Relaxed structures: Cmcm LaRh(001) on Fm-3m Li2S(111)

3 cells of LaRh(001) on 5 of Li2S(111), with [100] along [10-1]; the film is strained by +0.9% and +0.4% in the plane and −0.3% along its normal. The learned potential PET-MAD placed the film on the substrate, for up to three pairs of terminations. DFT then relaxed up to 6 Å on each side of the interface, with the rest of the substrate held and the rest of the film rigid, and the same atoms of each slab alone.

The interface (18 La, 60 Li, 18 Rh and 30 S atoms), relaxed in r2SCAN+rVV10:
126
Lattice="4.0021 0 0 -2.001 17.3295 0 0 0 43.2" pbc="T T F"
Li 0.004 0.002 6.695
Li 2.005 3.468 6.695
Li 0.004 6.934 6.695
Li 2.005 10.399 6.695
Li 0.004 13.865 6.695
S 2.005 1.157 7.356
S 0.004 4.623 7.356
S 2.005 8.089 7.356
S 0.004 11.555 7.356
S 2.005 15.021 7.356
Li 0.004 2.313 8.201
Li 2.005 5.779 8.201
Li 0.004 9.245 8.201
Li 2.005 12.711 8.201
Li 0.004 16.177 8.201
Li 2.002 1.155 9.812
Li 0.001 4.621 9.812
Li 2.002 8.086 9.812
Li 0.001 11.553 9.812
Li 2.002 15.018 9.812
S 0.001 2.311 10.64
S 2.002 5.777 10.64
S 0.001 9.242 10.64
S 2.002 12.708 10.64
S 0.001 16.174 10.64
Li 0 0 11.44
Li 2.001 3.466 11.44
Li 0 6.932 11.44
Li 2.001 10.398 11.44
Li 0 13.864 11.44
Li 0 2.311 13.074
Li 2.001 5.777 13.074
Li 0 9.242 13.074
Li 2.001 12.708 13.074
Li 0 16.174 13.074
S 0 0 13.891
S 2.001 3.466 13.891
S 0 6.932 13.891
S 2.001 10.398 13.891
S 0 13.864 13.891
Li 2.001 1.155 14.708
Li 0 4.621 14.708
Li 2.001 8.087 14.708
Li 0 11.553 14.708
Li 2.001 15.019 14.708
Li 0 0 16.341
Li 2.001 3.466 16.341
Li 0 6.932 16.341
Li 2.001 10.398 16.341
Li 0 13.864 16.341
S 2.001 1.155 17.158
S 0 4.621 17.158
S 2.001 8.087 17.158
S 0 11.553 17.158
S 2.001 15.019 17.158
Li 0 2.311 17.975
Li 2.001 5.777 17.975
Li 0 9.242 17.975
Li 2.001 12.708 17.975
Li 0 16.174 17.975
Li 2.001 1.155 19.609
Li 0 4.621 19.609
Li 2.001 8.087 19.609
Li 0 11.553 19.609
Li 2.001 15.019 19.609
S 2.001 5.786 20.407
S 2.001 12.709 20.393
S -0.001 16.177 20.436
S 0 2.311 20.504
S 0 9.226 20.453
Li -0.001 0.011 21.248
Li 0 6.745 21.213
Li 2.001 10.427 21.168
Li -0.001 13.865 21.181
Li 2.001 3.534 21.429
Li 2.001 7.903 22.709
Li 2 12.61 22.804
Li -0.001 9.41 22.9
Li -0.001 16.186 22.856
Li -0.001 2.21 22.985
S 0 7.075 23.549
S 2 10.361 23.604
S -0.002 13.817 23.586
S 1.999 17.207 23.821
S 2 3.136 23.975
Li 2.001 5.593 24.121
Li 1.999 14.934 24.071
Li -0.002 11.578 24.566
Li 1.999 0.797 24.778
Li 0.001 6.621 25.711
Rh 2 16.57 26.201
La -0.002 3.438 26.27
La 2.001 9.184 26.422
La -0.002 14.528 26.575
Rh 2.003 5.57 26.994
Rh -0.01 11.38 27.107
La 1.997 0.454 28.402
Rh 1.999 3.322 28.527
La -0.001 6.237 28.737
Rh 0.001 9.234 28.695
La 1.996 12.089 28.723
Rh 1.998 15.275 28.652
La -0.001 2.928 30.577
Rh 1.994 5.533 30.641
La 2 8.786 30.613
Rh -0.007 11.413 30.636
La -0.002 14.648 30.645
Rh 1.994 17.235 30.604
La 1.999 0.42 32.648
Rh 2.016 3.564 32.625
La -0.002 6.196 32.648
Rh 0.015 9.34 32.625
La 1.999 11.973 32.648
Rh 2.016 15.117 32.625
Rh 2.021 5.748 34.582
Rh 0.02 11.525 34.582
Rh -1.981 17.301 34.582
La 0.002 2.968 34.677
La 2.003 8.745 34.677
La 0.002 14.521 34.677
Rh 1.976 3.813 36.468
Rh -0.025 9.589 36.468
Rh 1.976 15.366 36.468
La 2.004 0.118 36.674
La 0.003 5.895 36.674
La 2.004 11.671 36.674

The strained slab of Cmcm LaRh(001) alone (18 La and 18 Rh atoms), relaxed in r2SCAN+rVV10:
36
Lattice="4.0021 0 0 -2.001 17.3295 0 0 0 23.04" pbc="T T F"
La -0.104 3.303 6.364
La 2.089 9.025 6.377
La -0.095 14.741 6.36
Rh 2.403 5.372 6.511
Rh -0.334 11.112 6.539
Rh 1.498 16.777 6.515
La 1.825 0.407 8.421
La 1.954 11.971 8.449
Rh 1.852 3.494 8.472
La 0.13 6.205 8.456
Rh 0.145 9.263 8.5
Rh 2.023 15.018 8.511
La -0.074 2.925 10.487
Rh 2.003 5.552 10.495
La 2.067 8.706 10.502
Rh 0.026 11.331 10.499
La 0.01 14.481 10.501
Rh 1.958 17.112 10.481
La 1.991 0.349 12.512
Rh 2.008 3.493 12.489
La -0.009 6.126 12.512
Rh 0.007 9.27 12.489
La 1.991 11.902 12.512
Rh 2.008 15.046 12.489
Rh 2.014 5.678 14.446
Rh 0.013 11.454 14.446
Rh -1.988 17.231 14.446
La -0.005 2.898 14.541
La 1.996 8.675 14.541
La -0.005 14.451 14.541
Rh 1.968 3.742 16.332
Rh -0.033 9.519 16.332
Rh 1.968 15.295 16.332
La 1.996 0.048 16.538
La -0.005 5.825 16.538
La 1.996 11.601 16.538
